Relaxed crystal structures

Fe7Co8Al (Pm-3m), relaxed in r2SCAN:
{"group": "Pm-3m", "cell": {"a": 5.676}, "sites": [["Al", "1a", 0, 0, 0], ["Fe", "1b", 0.5, 0.5, 0.5], ["Fe", "3c", 0, 0.5, 0.5], ["Fe", "3d", 0.5, 0, 0], ["Co", "8g", 0.2526, 0.2526, 0.2526]]}
